Relaxed structures: Pnnm InS(010) on P4mm BaTiO3(210)

2 cells of InS(010) on 1 of BaTiO3(210), with [001] along [001]; the film is strained by +2.1% and −0.9% in the plane and +0.4% along its normal. The learned potential PET-MAD placed the film on the substrate, for up to three pairs of terminations. DFT then relaxed up to 6 Å on each side of the interface, with the rest of the substrate held and the rest of the film rigid, and the same atoms of each slab alone.

The interface (11 Ba, 20 In, 33 O, 20 S and 11 Ti atoms), relaxed in r2SCAN+rVV10:
95
Lattice="4.0379 0 0 0 8.891 0 0 0 60.48" pbc="T T F"
O 3.878 2.6 7.112
Ti 2.057 2.871 7.544
O 1.995 7.292 7.555
Ba 4.03 8.812 8.192
O 1.975 4.438 8.29
O 1.952 1.781 8.945
Ti 2.083 6.333 9
O 3.945 6.262 9.225
Ba 0.004 3.646 10.132
O 1.95 8.058 10.103
O 3.93 0.906 10.896
Ti 2.094 0.82 11.033
O 1.968 5.273 11.046
O 1.96 2.625 11.819
Ba 0.011 7.054 11.814
O 1.974 0 12.746
Ti 2.087 4.446 12.746
O 3.953 4.446 12.746
Ba 0.013 1.778 13.636
O 1.974 6.224 13.636
O 1.974 3.556 14.525
Ti 2.087 8.002 14.525
O 3.953 8.002 14.525
O 1.974 0.889 15.414
Ba 0.013 5.335 15.414
Ti 2.087 2.667 16.303
O 3.953 2.667 16.303
O 1.974 7.113 16.303
Ba 0.013 0 17.192
O 1.974 4.446 17.192
O 1.974 1.778 18.081
Ti 2.087 6.224 18.081
O 3.953 6.224 18.081
Ba 0.013 3.556 18.97
O 1.974 8.002 18.97
Ti 2.087 0.889 19.859
O 3.953 0.889 19.859
O 1.974 5.335 19.859
O 1.969 2.699 20.765
Ba 0.01 7.134 20.753
O 1.966 0.046 21.593
Ti 2.111 4.476 21.609
O 3.935 4.449 21.679
Ba 0.009 1.744 22.5
O 1.952 6.203 22.507
Ti 2.054 7.905 23.427
O 3.955 7.99 23.375
O 1.973 3.568 23.484
O 1.944 0.856 24.399
Ba 4.031 5.324 24.592
Ti 2.09 2.673 25.075
O 1.969 7.158 25.075
O 3.929 2.511 25.203
Ba 4.031 8.755 25.933
O 1.875 4.132 26.229
S 3.787 6.351 28.034
S 2.228 1.477 28.063
In 1.767 4.858 28.149
In 0.195 0.774 29.43
In 1.508 3.912 30.901
In 1.32 7.819 31.104
S 3.475 2.244 31.439
S 3.329 6.285 31.432
S 1.399 4.165 33.504
S 1.399 8.611 33.504
In 3.42 1.278 33.862
In 3.42 5.723 33.862
In 3.417 2.299 36.447
In 3.417 6.745 36.447
S 1.401 3.857 36.807
S 1.401 8.303 36.807
S 3.42 1.634 38.877
S 3.42 6.08 38.877
In 1.399 0.075 39.235
In 1.399 4.521 39.235
In 1.401 3.502 41.822
In 1.401 7.947 41.822
S 3.418 1.945 42.179
S 3.418 6.39 42.179
S 1.399 4.165 44.25
S 1.399 8.611 44.25
In 3.42 1.278 44.608
In 3.42 5.723 44.608
In 3.417 2.299 47.193
In 3.417 6.745 47.193
S 1.401 3.857 47.552
S 1.401 8.303 47.552
S 3.42 1.644 49.643
S 3.42 6.09 49.643
In 1.401 0.081 49.975
In 1.401 4.527 49.975
In 1.386 3.196 52.416
In 1.386 7.641 52.416
S 3.407 2.175 53.386
S 3.407 6.621 53.386

The strained slab of Pnnm InS(010) alone (20 In and 20 S atoms), relaxed in r2SCAN+rVV10:
40
Lattice="4.0379 0 0 0 8.891 0 0 0 40.32" pbc="T T F"
S 2.851 5.3 7.163
S 0.422 1.659 7.675
In 0.819 4.3 8.093
In 2.443 0.85 8.959
In 1.293 3.827 10.808
In 1.508 7.928 10.864
S 3.34 2.139 11.231
S 3.515 6.388 11.194
S 1.395 4.207 13.294
S 1.395 8.652 13.294
In 3.416 1.319 13.652
In 3.416 5.765 13.652
In 3.414 2.341 16.238
In 3.414 6.786 16.238
S 1.397 3.898 16.597
S 1.397 8.344 16.597
S 3.416 1.676 18.667
S 3.416 6.121 18.667
In 1.395 0.117 19.025
In 1.395 4.562 19.025
In 1.397 3.543 21.612
In 1.397 7.989 21.612
S 3.414 1.986 21.97
S 3.414 6.431 21.97
S 1.395 4.207 24.039
S 1.395 8.652 24.039
In 3.416 1.319 24.398
In 3.416 5.765 24.398
In 3.414 2.341 26.983
In 3.414 6.786 26.983
S 1.397 3.898 27.342
S 1.397 8.344 27.342
S 3.416 1.686 29.433
S 3.416 6.131 29.433
In 1.397 0.123 29.765
In 1.397 4.568 29.765
In 1.382 3.237 32.206
In 1.382 7.682 32.206
S 3.404 2.216 33.176
S 3.404 6.662 33.176

The interface (11 Ba, 20 In, 33 O, 20 S and 11 Ti atoms), relaxed in r2SCAN+rVV10:
95
Lattice="4.0379 0 0 0 8.891 0 0 0 60.48" pbc="T T F"
O 1.963 1.147 7.429
Ba 4.011 5.435 7.562
O 3.969 2.899 8.218
O 1.975 7.042 8.283
Ti 2.055 2.573 8.406
Ba 0.012 0.02 8.861
O 1.955 4.552 9.017
Ti 2.047 6.312 9.993
O 3.962 6.265 10.025
O 1.974 1.81 10.068
O 1.954 8.04 10.911
Ba 0.009 3.605 10.963
Ti 2.115 0.859 11.829
O 3.939 0.886 11.791
O 1.971 5.321 11.83
O 1.974 2.667 12.7
Ba 0.013 7.113 12.7
O 1.974 0 13.589
Ti 2.087 4.446 13.589
O 3.953 4.446 13.589
Ba 0.013 1.778 14.478
O 1.974 6.224 14.478
O 1.974 3.556 15.367
Ti 2.087 8.002 15.367
O 3.953 8.002 15.367
O 1.974 0.889 16.256
Ba 0.013 5.335 16.256
Ti 2.087 2.667 17.146
O 3.953 2.667 17.146
O 1.974 7.113 17.146
Ba 0.013 0 18.035
O 1.974 4.446 18.035
O 1.974 1.778 18.924
Ti 2.087 6.224 18.924
O 3.953 6.224 18.924
Ba 0.013 3.556 19.813
O 1.974 8.002 19.813
Ti 2.087 0.889 20.702
O 3.953 0.889 20.702
O 1.974 5.335 20.702
O 1.976 2.708 21.62
Ba 0.008 7.157 21.615
O 1.949 0.018 22.403
Ti 2.112 4.504 22.442
O 3.958 4.459 22.52
Ba 0.003 1.734 23.297
O 1.95 6.186 23.409
O 3.885 7.973 24.209
O 2.091 3.586 24.382
Ti 2.072 7.989 24.371
O 1.982 0.947 24.944
Ba 0.012 5.406 25.227
Ti 2.03 2.498 25.845
O 1.777 7.231 26.04
O 0.205 2.711 26.136
S 2.2 4.421 27.66
S 3.048 0.666 27.787
In 1.128 7.963 27.968
In 0.105 3.086 28.426
In 0.875 6.723 30.645
In 0.875 2.094 30.826
S 2.86 0.525 31.121
S 2.882 5.152 31.073
S 0.859 2.85 33.175
S 0.859 7.295 33.175
In 2.88 4.408 33.533
In 2.88 8.853 33.533
In 2.878 0.984 36.118
In 2.878 5.429 36.118
S 0.861 2.542 36.478
S 0.861 6.987 36.478
S 2.88 0.319 38.548
S 2.88 4.764 38.548
In 0.859 3.205 38.906
In 0.859 7.651 38.906
In 0.861 2.186 41.493
In 0.861 6.631 41.493
S 2.878 0.629 41.85
S 2.878 5.074 41.85
S 0.859 2.85 43.921
S 0.859 7.295 43.921
In 2.88 4.408 44.279
In 2.88 8.853 44.279
In 2.878 0.984 46.864
In 2.878 5.429 46.864
S 0.861 2.542 47.223
S 0.861 6.987 47.223
S 2.88 0.329 49.314
S 2.88 4.774 49.314
In 0.861 3.211 49.646
In 0.861 7.657 49.646
In 0.846 1.88 52.087
In 0.846 6.325 52.087
S 2.868 0.86 53.057
S 2.868 5.305 53.057
